Relaxed surfaces of Al3Ag7 (Pmmn)

Miller indices refer to the conventional cell with roughly a = 14.3 Å, b = 4.6 Å, c = 5.0 Å. A slab's termination, or an adsorbate's site, needn't be the most stable one. Unless it was free, the lattice is the bulk crystal's, which may come from another functional.

A (501) slab (42 Ag and 18 Al atoms), relaxed in r2SCAN:
60
Lattice="4.6216 0 0 0 28.7402 0 0 0 20.2719" pbc="T T F"
Ag 1.155 22.969 7.245
Ag 1.155 28.725 7.341
Ag 1.155 14.393 7.422
Ag 1.155 17.423 7.372
Al 1.155 20.168 7.42
Ag 1.155 25.896 7.353
Al 1.155 2.853 7.501
Ag 1.155 5.763 7.487
Ag 1.155 8.575 7.52
Al 1.155 11.476 7.503
Ag 3.466 21.419 7.803
Ag 3.466 1.457 7.893
Ag 3.466 4.247 7.917
Al 3.466 7.176 7.886
Ag 3.466 10.086 7.853
Ag 3.466 12.872 7.9
Ag 3.466 15.926 7.91
Al 3.466 27.347 7.87
Al 3.466 18.697 7.95
Ag 3.466 24.401 8.049
Al 1.155 15.84 9.718
Al 1.155 24.436 9.655
Ag 1.155 1.425 9.833
Ag 1.155 21.675 9.763
Ag 1.155 27.244 9.841
Ag 1.155 4.25 9.886
Al 1.155 7.172 9.885
Ag 1.155 10.122 9.928
Ag 1.155 12.925 9.892
Ag 1.155 18.773 9.883
Ag 3.466 8.58 10.344
Ag 3.466 5.777 10.38
Al 3.466 11.53 10.387
Ag 3.466 14.452 10.385
Ag 3.466 17.277 10.439
Ag 3.466 20.198 10.431
Ag 3.466 28.669 10.389
Ag 3.466 25.767 10.508
Al 3.466 2.862 10.553
Al 3.466 23.006 10.617
Ag 1.155 23.041 12.223
Al 1.155 0.005 12.322
Ag 1.155 2.776 12.361
Ag 1.155 5.83 12.372
Ag 1.155 8.616 12.419
Al 1.155 11.526 12.386
Ag 1.155 14.455 12.355
Ag 1.155 17.245 12.379
Al 1.155 20.096 12.401
Ag 1.155 26.023 12.469
Ag 3.466 4.309 12.849
Al 3.466 7.226 12.768
Ag 3.466 10.127 12.752
Ag 3.466 12.939 12.784
Al 3.466 15.849 12.771
Ag 3.466 1.279 12.9
Ag 3.466 18.717 12.93
Ag 3.466 21.546 12.919
Al 3.466 27.275 12.852
Ag 3.466 24.473 13.027

A (501) slab with O added as an adsorbate (84 Ag, 36 Al and 1 O atoms), relaxed in r2SCAN with the first 60 atoms held:
121
Lattice="9.2433 0 0 0 28.7402 0 0 0 20.2719" pbc="T T F"
Ag 1.155 22.969 5.995
Ag 5.777 22.969 5.995
Ag 1.155 17.423 6.122
Ag 5.777 17.423 6.122
Ag 1.155 25.896 6.103
Ag 5.777 25.896 6.103
Ag 1.155 28.725 6.091
Ag 5.777 28.725 6.091
Ag 1.155 5.763 6.237
Ag 5.777 5.763 6.237
Ag 1.155 14.393 6.172
Ag 5.777 14.393 6.172
Al 1.155 20.168 6.17
Al 5.777 20.168 6.17
Al 1.155 2.853 6.251
Al 5.777 2.853 6.251
Ag 1.155 8.575 6.27
Ag 5.777 8.575 6.27
Al 1.155 11.476 6.253
Al 5.777 11.476 6.253
Ag 3.466 1.457 6.643
Ag 8.088 1.457 6.643
Al 3.466 7.176 6.636
Al 8.088 7.176 6.636
Ag 3.466 10.086 6.603
Ag 8.088 10.086 6.603
Ag 3.466 21.419 6.553
Ag 8.088 21.419 6.553
Al 3.466 27.347 6.62
Al 8.088 27.347 6.62
Ag 3.466 4.247 6.667
Ag 8.088 4.247 6.667
Ag 3.466 12.872 6.65
Ag 8.088 12.872 6.65
Ag 3.466 15.926 6.66
Ag 8.088 15.926 6.66
Al 3.466 18.697 6.7
Al 8.088 18.697 6.7
Ag 3.466 24.401 6.799
Ag 8.088 24.401 6.799
Al 1.155 24.436 8.405
Al 5.777 24.436 8.405
Al 1.155 15.84 8.468
Al 5.777 15.84 8.468
Ag 1.155 21.675 8.513
Ag 5.777 21.675 8.513
Ag 1.155 1.425 8.583
Ag 5.777 1.425 8.583
Ag 1.155 4.25 8.636
Ag 5.777 4.25 8.636
Al 1.155 7.172 8.635
Al 5.777 7.172 8.635
Ag 1.155 12.925 8.642
Ag 5.777 12.925 8.642
Ag 1.155 18.773 8.633
Ag 5.777 18.773 8.633
Ag 1.155 27.244 8.591
Ag 5.777 27.244 8.591
Ag 1.155 10.122 8.678
Ag 5.777 10.122 8.678
Ag 3.47 5.782 9.138
Ag 8.09 5.78 9.143
Ag 3.468 8.576 9.102
Ag 8.091 8.576 9.099
Al 3.468 11.504 9.134
Al 8.087 11.502 9.137
Ag 3.467 14.458 9.132
Ag 8.088 14.46 9.133
Ag 8.076 28.668 9.128
Ag 3.465 17.271 9.198
Ag 8.087 17.277 9.195
Ag 3.467 20.188 9.18
Ag 8.089 20.195 9.184
Ag 3.475 28.692 9.206
Al 3.469 2.888 9.312
Al 8.084 2.902 9.314
Ag 3.466 25.78 9.27
Ag 8.048 25.753 9.255
Al 3.468 22.989 9.374
Al 8.077 22.997 9.377
Al 5.819 0.013 10.998
Ag 1.144 22.957 11.01
Ag 5.767 23.034 10.98
Ag 1.094 25.833 11.046
Ag 1.18 2.807 11.1
Ag 5.872 2.867 11.112
Ag 5.818 5.843 11.136
Ag 1.183 5.854 11.122
Al 1.171 11.542 11.139
Al 5.789 11.54 11.135
Ag 5.785 14.448 11.125
Ag 1.165 14.451 11.118
Ag 5.778 17.243 11.136
Ag 1.155 17.251 11.136
Al 1.155 20.098 11.118
Al 5.77 20.108 11.11
Al 1.095 0.032 11.156
Ag 1.177 8.635 11.17
Ag 5.801 8.626 11.164
Ag 5.788 25.997 11.249
Al 3.497 7.232 11.53
Al 8.116 7.233 11.526
Ag 3.489 10.122 11.534
Ag 8.106 10.127 11.536
Ag 3.476 12.933 11.531
Ag 8.1 12.937 11.531
Al 3.469 15.829 11.537
Al 8.097 15.831 11.534
Ag 8.149 4.35 11.648
Ag 3.493 4.38 11.625
Al 8.072 27.265 11.597
Ag 8.103 1.306 11.662
Ag 3.605 1.506 11.666
Ag 3.469 18.706 11.692
Ag 8.084 18.709 11.686
Ag 3.475 21.524 11.676
Ag 8.063 21.529 11.682
Al 3.527 27.165 11.666
Ag 3.455 24.434 11.776
Ag 8.062 24.43 11.818
O 2.352 28.285 12.288

A (501) slab with O2H added as an adsorbate (84 Ag, 36 Al, 1 H and 2 O atoms), relaxed in r2SCAN with the first 60 atoms held:
123
Lattice="9.2433 0 0 0 28.7402 0 0 0 20.2719" pbc="T T F"
Ag 1.155 22.969 5.995
Ag 5.777 22.969 5.995
Ag 1.155 17.423 6.122
Ag 5.777 17.423 6.122
Ag 1.155 25.896 6.103
Ag 5.777 25.896 6.103
Ag 1.155 28.725 6.091
Ag 5.777 28.725 6.091
Ag 1.155 5.763 6.237
Ag 5.777 5.763 6.237
Ag 1.155 14.393 6.172
Ag 5.777 14.393 6.172
Al 1.155 20.168 6.17
Al 5.777 20.168 6.17
Al 1.155 2.853 6.251
Al 5.777 2.853 6.251
Ag 1.155 8.575 6.27
Ag 5.777 8.575 6.27
Al 1.155 11.476 6.253
Al 5.777 11.476 6.253
Ag 3.466 1.457 6.643
Ag 8.088 1.457 6.643
Al 3.466 7.176 6.636
Al 8.088 7.176 6.636
Ag 3.466 10.086 6.603
Ag 8.088 10.086 6.603
Ag 3.466 21.419 6.553
Ag 8.088 21.419 6.553
Al 3.466 27.347 6.62
Al 8.088 27.347 6.62
Ag 3.466 4.247 6.667
Ag 8.088 4.247 6.667
Ag 3.466 12.872 6.65
Ag 8.088 12.872 6.65
Ag 3.466 15.926 6.66
Ag 8.088 15.926 6.66
Al 3.466 18.697 6.7
Al 8.088 18.697 6.7
Ag 3.466 24.401 6.799
Ag 8.088 24.401 6.799
Al 1.155 24.436 8.405
Al 5.777 24.436 8.405
Al 1.155 15.84 8.468
Al 5.777 15.84 8.468
Ag 1.155 21.675 8.513
Ag 5.777 21.675 8.513
Ag 1.155 1.425 8.583
Ag 5.777 1.425 8.583
Ag 1.155 4.25 8.636
Ag 5.777 4.25 8.636
Al 1.155 7.172 8.635
Al 5.777 7.172 8.635
Ag 1.155 12.925 8.642
Ag 5.777 12.925 8.642
Ag 1.155 18.773 8.633
Ag 5.777 18.773 8.633
Ag 1.155 27.244 8.591
Ag 5.777 27.244 8.591
Ag 1.155 10.122 8.678
Ag 5.777 10.122 8.678
Ag 8.089 5.781 9.106
Ag 8.088 8.577 9.102
Al 3.466 11.504 9.146
Al 8.088 11.492 9.134
Ag 3.466 14.461 9.129
Ag 8.088 14.459 9.138
Ag 3.466 28.674 9.147
Ag 3.467 8.567 9.154
Ag 3.466 17.278 9.201
Ag 8.088 17.278 9.197
Ag 3.466 20.197 9.182
Ag 8.088 20.198 9.18
Ag 8.088 28.671 9.15
Al 8.088 2.878 9.315
Ag 3.466 5.795 9.291
Ag 3.466 25.763 9.262
Ag 8.088 25.762 9.26
Al 3.467 2.907 9.365
Al 3.466 22.999 9.375
Al 8.088 23 9.372
Ag 1.156 23.051 10.98
Ag 5.778 23.052 10.98
Al 1.156 0.009 11.063
Al 5.779 0.008 11.062
Ag 1.141 2.773 11.118
Ag 5.797 2.769 11.12
Ag 1.158 5.824 11.069
Ag 5.78 5.826 11.066
Ag 1.158 8.615 11.146
Ag 5.773 8.615 11.146
Al 1.156 11.517 11.137
Al 5.775 11.513 11.137
Ag 1.15 14.46 11.114
Ag 5.781 14.46 11.114
Ag 1.156 17.265 11.144
Ag 5.777 17.265 11.143
Al 1.158 20.133 11.108
Al 5.775 20.134 11.105
Ag 1.155 26.019 11.209
Ag 5.778 26.019 11.209
Al 8.087 7.209 11.526
Ag 8.087 10.11 11.549
Ag 3.466 12.946 11.526
Ag 8.086 12.924 11.524
Al 3.466 15.837 11.535
Al 8.088 15.845 11.535
Ag 8.087 4.329 11.607
Ag 3.463 10.134 11.567
Al 3.466 27.279 11.61
Al 8.089 27.281 11.603
Ag 3.468 1.263 11.681
Ag 8.091 1.278 11.683
Ag 3.472 4.227 11.674
Ag 3.466 18.733 11.687
Ag 8.088 18.734 11.681
Ag 3.467 21.561 11.672
Ag 8.088 21.561 11.669
Al 3.463 7.301 11.831
Ag 3.466 24.478 11.79
Ag 8.089 24.478 11.793
O 3.48 6.933 13.573
O 3.541 5.481 13.788
H 4.398 5.408 14.233

A (501) slab with O2H added as an adsorbate (84 Ag, 36 Al, 1 H and 2 O atoms), relaxed in r2SCAN with the first 60 atoms held:
123
Lattice="9.2433 0 0 0 28.7402 0 0 0 20.2719" pbc="T T F"
Ag 1.155 22.969 5.995
Ag 5.777 22.969 5.995
Ag 1.155 17.423 6.122
Ag 5.777 17.423 6.122
Ag 1.155 25.896 6.103
Ag 5.777 25.896 6.103
Ag 1.155 28.725 6.091
Ag 5.777 28.725 6.091
Ag 1.155 5.763 6.237
Ag 5.777 5.763 6.237
Ag 1.155 14.393 6.172
Ag 5.777 14.393 6.172
Al 1.155 20.168 6.17
Al 5.777 20.168 6.17
Al 1.155 2.853 6.251
Al 5.777 2.853 6.251
Ag 1.155 8.575 6.27
Ag 5.777 8.575 6.27
Al 1.155 11.476 6.253
Al 5.777 11.476 6.253
Ag 3.466 1.457 6.643
Ag 8.088 1.457 6.643
Al 3.466 7.176 6.636
Al 8.088 7.176 6.636
Ag 3.466 10.086 6.603
Ag 8.088 10.086 6.603
Ag 3.466 21.419 6.553
Ag 8.088 21.419 6.553
Al 3.466 27.347 6.62
Al 8.088 27.347 6.62
Ag 3.466 4.247 6.667
Ag 8.088 4.247 6.667
Ag 3.466 12.872 6.65
Ag 8.088 12.872 6.65
Ag 3.466 15.926 6.66
Ag 8.088 15.926 6.66
Al 3.466 18.697 6.7
Al 8.088 18.697 6.7
Ag 3.466 24.401 6.799
Ag 8.088 24.401 6.799
Al 1.155 24.436 8.405
Al 5.777 24.436 8.405
Al 1.155 15.84 8.468
Al 5.777 15.84 8.468
Ag 1.155 21.675 8.513
Ag 5.777 21.675 8.513
Ag 1.155 1.425 8.583
Ag 5.777 1.425 8.583
Ag 1.155 4.25 8.636
Ag 5.777 4.25 8.636
Al 1.155 7.172 8.635
Al 5.777 7.172 8.635
Ag 1.155 12.925 8.642
Ag 5.777 12.925 8.642
Ag 1.155 18.773 8.633
Ag 5.777 18.773 8.633
Ag 1.155 27.244 8.591
Ag 5.777 27.244 8.591
Ag 1.155 10.122 8.678
Ag 5.777 10.122 8.678
Ag 8.08 5.781 9.096
Ag 3.466 8.571 9.137
Ag 8.091 8.577 9.105
Al 3.466 11.502 9.15
Al 8.089 11.495 9.132
Ag 3.466 14.459 9.13
Ag 8.089 14.461 9.136
Ag 8.088 28.668 9.148
Ag 3.467 17.277 9.198
Ag 8.088 17.279 9.197
Ag 3.466 20.195 9.181
Ag 8.088 20.197 9.179
Ag 3.467 28.678 9.153
Al 8.087 2.877 9.309
Ag 3.469 5.795 9.269
Ag 3.466 25.769 9.261
Ag 8.088 25.761 9.262
Al 3.464 2.914 9.368
Al 3.466 23.002 9.378
Al 8.087 22.998 9.371
Ag 1.125 5.811 11.041
Ag 5.778 23.05 10.981
Ag 1.155 23.05 10.981
Al 1.155 0.001 11.062
Al 5.775 0.002 11.066
Ag 1.142 2.77 11.119
Ag 5.788 2.768 11.116
Ag 5.794 5.824 11.053
Al 1.164 11.524 11.134
Al 5.783 11.521 11.141
Ag 1.155 14.46 11.114
Ag 5.785 14.46 11.113
Ag 1.158 17.264 11.14
Ag 5.779 17.264 11.142
Al 1.161 20.13 11.106
Al 5.776 20.13 11.108
Ag 1.17 8.602 11.164
Ag 5.792 8.621 11.153
Ag 1.154 26.016 11.21
Ag 5.778 26.017 11.212
Al 8.098 7.215 11.53
Ag 8.105 10.118 11.544
Ag 3.471 12.948 11.531
Ag 8.092 12.93 11.527
Al 3.47 15.838 11.533
Al 8.092 15.842 11.536
Ag 8.087 4.313 11.609
Ag 3.474 10.138 11.575
Al 3.465 27.272 11.618
Al 8.087 27.278 11.605
Ag 3.463 1.257 11.69
Ag 8.087 1.275 11.677
Ag 3.464 4.222 11.687
Ag 3.469 18.732 11.686
Ag 8.09 18.732 11.68
Ag 3.467 21.558 11.672
Ag 8.089 21.558 11.669
Al 3.489 7.366 11.777
Ag 3.466 24.476 11.788
Ag 8.087 24.475 11.794
O 3.537 6.198 13.134
H 1.79 6.228 13.934
O 2.619 6.658 14.202

A (010) slab (28 Ag and 12 Al atoms), relaxed in r2SCAN:
40
Lattice="4.979 0 0 0 14.3606 0 0 0 21.3325" pbc="T T F"
Al 2.07 0.695 7.132
Ag 4.627 2.12 7.146
Ag 2.106 3.59 7.125
Ag 4.627 5.061 7.146
Al 2.07 6.485 7.132
Ag 4.505 7.91 7.122
Ag 2.042 9.324 7.15
Ag 2.042 12.217 7.15
Ag 4.505 13.631 7.122
Al 4.546 10.77 7.21
Al 0.395 3.59 9.443
Ag 0.531 0.656 9.509
Ag 2.938 2.095 9.48
Ag 2.938 5.085 9.48
Ag 0.531 6.524 9.509
Al 2.941 7.921 9.467
Ag 0.375 9.359 9.539
Ag 0.375 12.182 9.539
Al 2.941 13.62 9.467
Ag 2.905 10.77 9.552
Ag 4.604 2.179 11.794
Ag 2.074 3.59 11.78
Ag 4.604 5.001 11.794
Ag 4.449 7.837 11.824
Ag 4.449 13.704 11.824
Al 2.038 0.741 11.866
Al 2.038 6.44 11.866
Ag 2.041 9.275 11.853
Al 4.584 10.77 11.889
Ag 2.041 12.266 11.853
Al 0.433 3.59 14.123
Ag 0.475 0.73 14.21
Ag 2.937 2.144 14.183
Ag 2.937 5.036 14.183
Ag 0.475 6.451 14.21
Al 2.909 7.876 14.2
Ag 0.352 9.3 14.186
Ag 2.873 10.77 14.207
Ag 0.352 12.241 14.186
Al 2.909 13.665 14.2

A (010) slab with O added as an adsorbate (56 Ag, 24 Al and 1 O atoms), relaxed in r2SCAN with the first 40 atoms held:
81
Lattice="9.9581 0 0 0 14.3606 0 0 0 21.3325" pbc="T T F"
Al 2.07 0.695 5.882
Al 7.049 0.695 5.882
Ag 4.627 2.12 5.896
Ag 9.606 2.12 5.896
Ag 2.106 3.59 5.875
Ag 7.085 3.59 5.875
Ag 4.627 5.061 5.896
Ag 9.606 5.061 5.896
Al 2.07 6.485 5.882
Al 7.049 6.485 5.882
Ag 4.505 7.91 5.872
Ag 9.484 7.91 5.872
Ag 2.042 9.324 5.9
Ag 7.021 9.324 5.9
Ag 2.042 12.217 5.9
Ag 7.021 12.217 5.9
Ag 4.505 13.631 5.872
Ag 9.484 13.631 5.872
Al 4.546 10.77 5.96
Al 9.525 10.77 5.96
Ag 2.938 2.095 8.23
Ag 7.917 2.095 8.23
Al 0.395 3.59 8.193
Al 5.374 3.59 8.193
Ag 2.938 5.085 8.23
Ag 7.917 5.085 8.23
Al 2.941 7.921 8.217
Al 7.92 7.921 8.217
Al 2.941 13.62 8.217
Al 7.92 13.62 8.217
Ag 0.531 0.656 8.259
Ag 5.51 0.656 8.259
Ag 0.531 6.524 8.259
Ag 5.51 6.524 8.259
Ag 0.375 9.359 8.289
Ag 5.355 9.359 8.289
Ag 2.905 10.77 8.302
Ag 7.884 10.77 8.302
Ag 0.375 12.182 8.289
Ag 5.355 12.182 8.289
Ag 4.602 2.184 10.531
Ag 9.594 2.174 10.537
Ag 2.087 3.587 10.538
Ag 7.052 3.577 10.533
Ag 4.615 5.01 10.527
Ag 9.575 4.985 10.513
Al 2.049 0.74 10.609
Al 7.008 0.731 10.598
Al 2.028 6.429 10.629
Al 7.019 6.441 10.602
Ag 9.45 7.835 10.6
Ag 4.419 7.865 10.604
Ag 7.033 9.261 10.552
Al 9.576 10.744 10.647
Ag 2.038 12.265 10.617
Ag 7.026 12.256 10.586
Ag 4.458 13.708 10.555
Ag 9.423 13.705 10.557
Ag 2.027 9.306 10.654
Al 4.561 10.785 10.657
Ag 0.501 0.726 12.942
Ag 5.488 0.741 12.937
Ag 2.968 2.1 12.938
Ag 7.948 2.133 12.931
Al 0.471 3.54 12.871
Al 5.421 3.586 12.875
Ag 7.913 5.001 12.931
Ag 0.467 6.338 12.914
Al 7.869 7.852 12.941
Ag 5.42 9.323 12.887
Ag 7.865 10.79 12.924
Ag 0.314 12.262 12.919
Ag 5.408 12.27 12.931
Al 2.965 13.679 12.927
Al 7.909 13.688 12.948
Ag 2.967 4.949 12.967
Ag 5.488 6.433 12.965
Al 3.081 7.608 13.068
Ag 0.221 9.24 13.053
Ag 2.907 11.015 13.09
O 2.338 8.974 13.765

A (010) slab with O added as an adsorbate (56 Ag, 24 Al and 1 O atoms), relaxed in r2SCAN with the first 40 atoms held:
81
Lattice="9.9581 0 0 0 14.3606 0 0 0 21.3325" pbc="T T F"
Al 2.07 0.695 5.882
Al 7.049 0.695 5.882
Ag 4.627 2.12 5.896
Ag 9.606 2.12 5.896
Ag 2.106 3.59 5.875
Ag 7.085 3.59 5.875
Ag 4.627 5.061 5.896
Ag 9.606 5.061 5.896
Al 2.07 6.485 5.882
Al 7.049 6.485 5.882
Ag 4.505 7.91 5.872
Ag 9.484 7.91 5.872
Ag 2.042 9.324 5.9
Ag 7.021 9.324 5.9
Ag 2.042 12.217 5.9
Ag 7.021 12.217 5.9
Ag 4.505 13.631 5.872
Ag 9.484 13.631 5.872
Al 4.546 10.77 5.96
Al 9.525 10.77 5.96
Ag 2.938 2.095 8.23
Ag 7.917 2.095 8.23
Al 0.395 3.59 8.193
Al 5.374 3.59 8.193
Ag 2.938 5.085 8.23
Ag 7.917 5.085 8.23
Al 2.941 7.921 8.217
Al 7.92 7.921 8.217
Al 2.941 13.62 8.217
Al 7.92 13.62 8.217
Ag 0.531 0.656 8.259
Ag 5.51 0.656 8.259
Ag 0.531 6.524 8.259
Ag 5.51 6.524 8.259
Ag 0.375 9.359 8.289
Ag 5.355 9.359 8.289
Ag 2.905 10.77 8.302
Ag 7.884 10.77 8.302
Ag 0.375 12.182 8.289
Ag 5.355 12.182 8.289
Ag 4.606 2.18 10.526
Ag 2.07 3.59 10.535
Ag 4.606 5 10.526
Al 2.04 0.711 10.588
Al 7.027 0.744 10.63
Ag 9.594 2.171 10.56
Ag 7.066 3.59 10.597
Ag 9.594 5.01 10.56
Al 7.027 6.436 10.63
Al 2.04 6.469 10.588
Ag 4.461 7.828 10.567
Ag 9.416 7.853 10.557
Ag 2.053 9.28 10.606
Ag 7.01 9.28 10.598
Al 4.581 10.77 10.629
Al 9.558 10.77 10.622
Ag 2.053 12.261 10.606
Ag 7.01 12.261 10.598
Ag 4.461 13.713 10.567
Ag 9.416 13.688 10.557
Ag 0.551 0.602 12.897
Ag 2.956 2.099 12.94
Al 5.279 3.59 12.854
Ag 2.956 5.082 12.94
Ag 0.551 6.578 12.897
Al 7.877 7.958 12.932
Ag 5.355 9.308 12.943
Ag 0.36 9.352 12.927
Ag 0.36 12.188 12.927
Ag 5.355 12.233 12.943
Al 7.877 13.583 12.932
Ag 5.433 0.72 12.96
Ag 7.917 1.946 12.953
Al 0.74 3.59 12.953
Ag 7.917 5.235 12.953
Ag 5.433 6.46 12.96
Al 2.979 7.901 12.953
Ag 2.905 10.77 12.955
Ag 7.849 10.77 12.962
Al 2.979 13.64 12.953
O 9.191 3.59 13.747

A (010) slab with O added as an adsorbate (56 Ag, 24 Al and 1 O atoms), relaxed in r2SCAN with the first 40 atoms held:
81
Lattice="9.9581 0 0 0 14.3606 0 0 0 21.3325" pbc="T T F"
Al 2.07 0.695 5.882
Al 7.049 0.695 5.882
Ag 4.627 2.12 5.896
Ag 9.606 2.12 5.896
Ag 2.106 3.59 5.875
Ag 7.085 3.59 5.875
Ag 4.627 5.061 5.896
Ag 9.606 5.061 5.896
Al 2.07 6.485 5.882
Al 7.049 6.485 5.882
Ag 4.505 7.91 5.872
Ag 9.484 7.91 5.872
Ag 2.042 9.324 5.9
Ag 7.021 9.324 5.9
Ag 2.042 12.217 5.9
Ag 7.021 12.217 5.9
Ag 4.505 13.631 5.872
Ag 9.484 13.631 5.872
Al 4.546 10.77 5.96
Al 9.525 10.77 5.96
Ag 2.938 2.095 8.23
Ag 7.917 2.095 8.23
Al 0.395 3.59 8.193
Al 5.374 3.59 8.193
Ag 2.938 5.085 8.23
Ag 7.917 5.085 8.23
Al 2.941 7.921 8.217
Al 7.92 7.921 8.217
Al 2.941 13.62 8.217
Al 7.92 13.62 8.217
Ag 0.531 0.656 8.259
Ag 5.51 0.656 8.259
Ag 0.531 6.524 8.259
Ag 5.51 6.524 8.259
Ag 0.375 9.359 8.289
Ag 5.355 9.359 8.289
Ag 2.905 10.77 8.302
Ag 7.884 10.77 8.302
Ag 0.375 12.182 8.289
Ag 5.355 12.182 8.289
Ag 4.61 2.187 10.521
Ag 9.59 2.191 10.516
Ag 7.053 3.603 10.529
Al 2.036 6.458 10.526
Al 7.011 0.738 10.604
Al 2.031 0.758 10.613
Ag 2.085 3.628 10.584
Ag 4.59 5.021 10.575
Ag 9.595 5.02 10.578
Al 7.015 6.465 10.575
Ag 4.44 7.847 10.614
Ag 9.445 7.83 10.594
Ag 7.044 9.293 10.589
Al 4.6 10.794 10.616
Al 9.569 10.788 10.614
Ag 2.049 12.294 10.588
Ag 7.023 12.277 10.589
Ag 4.451 13.716 10.563
Ag 9.43 13.711 10.566
Ag 2.034 9.294 10.656
Ag 0.487 0.732 12.943
Ag 5.47 0.752 12.94
Ag 2.956 2.118 12.943
Ag 7.934 2.119 12.921
Al 0.413 3.507 12.861
Al 5.434 3.565 12.862
Ag 5.565 6.475 12.916
Ag 0.32 9.374 12.919
Ag 5.451 9.383 12.942
Ag 7.885 10.861 12.947
Ag 0.396 12.277 12.933
Ag 5.375 12.289 12.943
Al 2.953 13.723 12.943
Al 7.925 13.681 12.939
Ag 7.928 4.984 12.952
Ag 0.359 6.432 13.032
Al 7.913 7.902 12.951
Ag 2.923 10.892 12.952
Ag 3.036 4.912 13.061
Al 3.099 8.251 13.055
O 2.394 6.925 13.84

A (010) slab with O2H added as an adsorbate (56 Ag, 24 Al, 1 H and 2 O atoms), relaxed in r2SCAN with the first 40 atoms held:
83
Lattice="9.9581 0 0 0 14.3606 0 0 0 21.3325" pbc="T T F"
Al 2.07 0.695 5.882
Al 7.049 0.695 5.882
Ag 4.627 2.12 5.896
Ag 9.606 2.12 5.896
Ag 2.106 3.59 5.875
Ag 7.085 3.59 5.875
Ag 4.627 5.061 5.896
Ag 9.606 5.061 5.896
Al 2.07 6.485 5.882
Al 7.049 6.485 5.882
Ag 4.505 7.91 5.872
Ag 9.484 7.91 5.872
Ag 2.042 9.324 5.9
Ag 7.021 9.324 5.9
Ag 2.042 12.217 5.9
Ag 7.021 12.217 5.9
Ag 4.505 13.631 5.872
Ag 9.484 13.631 5.872
Al 4.546 10.77 5.96
Al 9.525 10.77 5.96
Ag 2.938 2.095 8.23
Ag 7.917 2.095 8.23
Al 0.395 3.59 8.193
Al 5.374 3.59 8.193
Ag 2.938 5.085 8.23
Ag 7.917 5.085 8.23
Al 2.941 7.921 8.217
Al 7.92 7.921 8.217
Al 2.941 13.62 8.217
Al 7.92 13.62 8.217
Ag 0.531 0.656 8.259
Ag 5.51 0.656 8.259
Ag 0.531 6.524 8.259
Ag 5.51 6.524 8.259
Ag 0.375 9.359 8.289
Ag 5.355 9.359 8.289
Ag 2.905 10.77 8.302
Ag 7.884 10.77 8.302
Ag 0.375 12.182 8.289
Ag 5.355 12.182 8.289
Ag 4.592 2.186 10.538
Ag 9.583 2.17 10.537
Ag 2.071 3.6 10.529
Ag 7.044 3.577 10.531
Ag 4.609 5.008 10.531
Ag 9.569 4.981 10.513
Al 2.034 0.75 10.597
Al 6.999 0.724 10.605
Al 7.017 6.44 10.604
Ag 9.455 7.826 10.579
Ag 4.427 7.852 10.592
Ag 7.048 9.262 10.563
Al 4.587 10.794 10.649
Al 9.575 10.755 10.636
Ag 7.028 12.247 10.592
Ag 2.027 12.303 10.58
Ag 4.456 13.713 10.563
Ag 9.409 13.706 10.557
Al 2.014 6.469 10.655
Ag 2.057 9.317 10.695
Ag 0.481 0.704 12.939
Ag 5.475 0.764 12.945
Ag 2.938 2.111 12.937
Ag 7.942 2.13 12.932
Al 0.449 3.533 12.875
Al 5.42 3.579 12.879
Ag 7.925 4.996 12.933
Ag 0.467 6.356 12.9
Al 7.866 7.835 12.927
Ag 0.235 9.311 12.921
Ag 5.358 9.297 12.871
Ag 2.937 11.023 12.923
Ag 0.326 12.233 12.908
Ag 5.421 12.306 12.946
Al 2.953 13.741 12.932
Ag 2.957 4.934 12.957
Ag 5.496 6.407 12.981
Ag 7.82 10.783 12.952
Al 7.922 13.683 12.953
Al 3.109 7.578 13.081
O 2.115 8.421 14.327
O 2.897 9.531 14.971
H 2.292 9.74 15.699

A (010) slab with O2H added as an adsorbate (56 Ag, 24 Al, 1 H and 2 O atoms), relaxed in r2SCAN with the first 40 atoms held:
83
Lattice="9.9581 0 0 0 14.3606 0 0 0 21.3325" pbc="T T F"
Al 2.07 0.695 5.882
Al 7.049 0.695 5.882
Ag 4.627 2.12 5.896
Ag 9.606 2.12 5.896
Ag 2.106 3.59 5.875
Ag 7.085 3.59 5.875
Ag 4.627 5.061 5.896
Ag 9.606 5.061 5.896
Al 2.07 6.485 5.882
Al 7.049 6.485 5.882
Ag 4.505 7.91 5.872
Ag 9.484 7.91 5.872
Ag 2.042 9.324 5.9
Ag 7.021 9.324 5.9
Ag 2.042 12.217 5.9
Ag 7.021 12.217 5.9
Ag 4.505 13.631 5.872
Ag 9.484 13.631 5.872
Al 4.546 10.77 5.96
Al 9.525 10.77 5.96
Ag 2.938 2.095 8.23
Ag 7.917 2.095 8.23
Al 0.395 3.59 8.193
Al 5.374 3.59 8.193
Ag 2.938 5.085 8.23
Ag 7.917 5.085 8.23
Al 2.941 7.921 8.217
Al 7.92 7.921 8.217
Al 2.941 13.62 8.217
Al 7.92 13.62 8.217
Ag 0.531 0.656 8.259
Ag 5.51 0.656 8.259
Ag 0.531 6.524 8.259
Ag 5.51 6.524 8.259
Ag 0.375 9.359 8.289
Ag 5.355 9.359 8.289
Ag 2.905 10.77 8.302
Ag 7.884 10.77 8.302
Ag 0.375 12.182 8.289
Ag 5.355 12.182 8.289
Ag 4.606 2.176 10.519
Ag 9.59 2.169 10.537
Ag 7.063 3.57 10.528
Ag 4.646 5.007 10.506
Al 2.028 0.709 10.591
Al 7.006 0.7 10.59
Ag 2.082 3.618 10.578
Ag 9.58 4.992 10.62
Al 2.033 6.471 10.613
Al 7.015 6.456 10.612
Ag 4.442 7.845 10.56
Ag 9.424 7.824 10.572
Ag 2.043 9.296 10.598
Ag 7.021 9.278 10.595
Al 4.577 10.783 10.632
Al 9.556 10.773 10.631
Ag 2.047 12.258 10.595
Ag 7.018 12.252 10.597
Ag 4.447 13.705 10.571
Ag 9.427 13.695 10.567
Al 5.399 3.537 12.846
Ag 5.501 0.706 12.935
Ag 2.995 2.074 12.905
Ag 7.949 2.092 12.882
Al 0.551 3.3 12.89
Ag 3.044 5.05 12.868
Ag 7.752 5.081 12.879
Ag 0.56 6.572 12.933
Al 2.967 7.925 12.948
Al 7.882 7.937 12.94
Ag 0.356 9.341 12.931
Ag 5.355 9.354 12.934
Ag 0.378 12.208 12.932
Ag 5.347 12.243 12.936
Al 2.934 13.639 12.946
Al 7.935 13.649 12.946
Ag 0.501 0.641 12.979
Ag 5.424 6.55 12.962
Ag 2.89 10.773 12.958
Ag 7.867 10.791 12.952
O 0.5 4.47 14.274
O 9.12 4.483 14.939
H 9.157 3.67 15.469
